Relaxed structures from a DFT study of these cases:
- perovskite SrTiO3 with 7 Ba for Sr in 8 formula units; one quasi-random cell, stress-free
- perovskite BaTiO3; stress-free

They can include metastable forms, forms that only their symmetry keeps from distorting, and reference structures, such as a clean host or a free molecule. Many lattices were held, and may come from another functional. Learned potentials proposed many of the starting structures, and made any amorphous part.

A crystal, started in the perovskite structure (7 Ba, 24 O, 1 Sr and 8 Ti atoms), loosely relaxed in PBEsol with the lattice free:
40
Lattice="7.9608 0.0028 -0.0029 0.0028 7.9508 -0.0016 -0.0029 -0.0016 7.9231" pbc="T T T"
O 6.02 0.014 1.925
O 0.075 1.979 1.925
O 4.063 1.968 1.911
O 2.013 3.912 1.941
O 6.036 3.984 1.939
O 3.999 5.927 1.94
Ti 6.062 5.868 1.887
Ti 2.063 5.986 1.876
O 2.026 7.881 1.926
Ti 5.946 1.911 1.965
Ti 1.946 2.03 1.967
O 0.023 5.911 1.96
O 2.039 1.949 3.879
O 6.061 2.012 3.874
Ba 4.002 3.944 3.895
Sr 0.002 3.952 3.899
O 2.01 5.888 3.926
O 6.032 5.94 3.921
Ba 0.023 7.924 3.895
Ba 4.003 7.916 3.898
O 0.085 1.983 5.842
Ti 5.952 5.87 5.83
Ti 1.95 5.972 5.82
O 6.038 0.012 5.872
Ti 5.948 1.911 5.911
Ti 1.95 2.019 5.907
O 4.072 1.967 5.858
O 2.035 3.915 5.865
O 6.058 3.983 5.854
O 0.073 5.914 5.878
O 4.064 5.927 5.889
O 2.043 7.88 5.875
O 2.043 1.943 7.836
O 6.039 1.99 7.833
Ba 0.025 3.948 7.86
Ba 4.004 3.943 7.862
O 2.023 5.903 7.893
O 6.02 5.949 7.89
Ba 0.026 7.922 7.861
Ba 4.005 7.917 7.858

A crystal, started in the perovskite structure (Ba7SrTi8O24), relaxed in PBEsol with the lattice free:
{"group": "R3m", "cell": {"a": 11.238, "c": 13.811}, "sites": [["Ba", "3a", 0, 0, 0.4999], ["Ba", "9b", 0.0002, 0.5001, 0.0002], ["Ba", "9b", 0.1667, 0.3334, 0.8336], ["O", "9b", 0.082, 0.1641, 0.1723], ["O", "9b", 0.0826, 0.1651, 0.6741], ["O", "9b", 0.1658, 0.0829, 0.8424], ["O", "9b", 0.1696, 0.0848, 0.3397], ["O", "18c", 0.0014, 0.248, 0.0067], ["O", "18c", 0.0023, 0.2522, 0.5068], ["Sr", "3a", 0, 0, 0.9968], ["Ti", "3a", 0, 0, 0.2436], ["Ti", "3a", 0, 0, 0.7457], ["Ti", "9b", 0.002, 0.501, 0.7446], ["Ti", "9b", 0.1674, 0.3348, 0.5787]]}

A crystal, started in the perovskite structure (Ba7SrTi8O24), relaxed in r2SCAN+rVV10 with the lattice free:
{"group": "R3m", "cell": {"a": 11.276, "c": 13.862}, "sites": [["Ba", "3a", 0, 0, 0.5001], ["Ba", "9b", 0, 0.5, 0.5004], ["Ba", "9b", 0.0002, 0.5001, 0.0004], ["O", "9b", 0.0817, 0.1634, 0.1721], ["O", "9b", 0.0823, 0.1646, 0.6742], ["O", "9b", 0.1661, 0.0831, 0.8426], ["O", "9b", 0.1702, 0.0851, 0.3397], ["O", "18c", 0.0018, 0.2479, 0.0068], ["O", "18c", 0.0029, 0.2525, 0.5069], ["Sr", "3a", 0, 0, 0.9973], ["Ti", "3a", 0, 0, 0.2431], ["Ti", "3a", 0, 0, 0.7455], ["Ti", "9b", 0.0022, 0.5011, 0.7442], ["Ti", "9b", 0.1675, 0.335, 0.5784]]}

A crystal, started in the perovskite structure (Ba7SrTi8O24), relaxed in LDA with the lattice free:
{"group": "R3m", "cell": {"a": 11.127, "c": 13.649}, "sites": [["Ba", "3a", 0, 0, 0.5008], ["Ba", "9b", 0.0002, 0.5001, 0.001], ["Ba", "9b", 0.1667, 0.3334, 0.8344], ["O", "9b", 0.0822, 0.1645, 0.1711], ["O", "9b", 0.083, 0.1659, 0.6731], ["O", "9b", 0.1652, 0.0826, 0.8414], ["O", "9b", 0.1688, 0.0844, 0.3387], ["O", "18c", 0.0008, 0.2476, 0.0058], ["O", "18c", 0.0015, 0.2517, 0.5058], ["Sr", "3a", 0, 0, 0.9985], ["Ti", "3a", 0, 0, 0.2458], ["Ti", "3a", 0, 0, 0.7479], ["Ti", "9b", 0.0019, 0.5009, 0.7467], ["Ti", "9b", 0.1674, 0.3348, 0.5808]]}
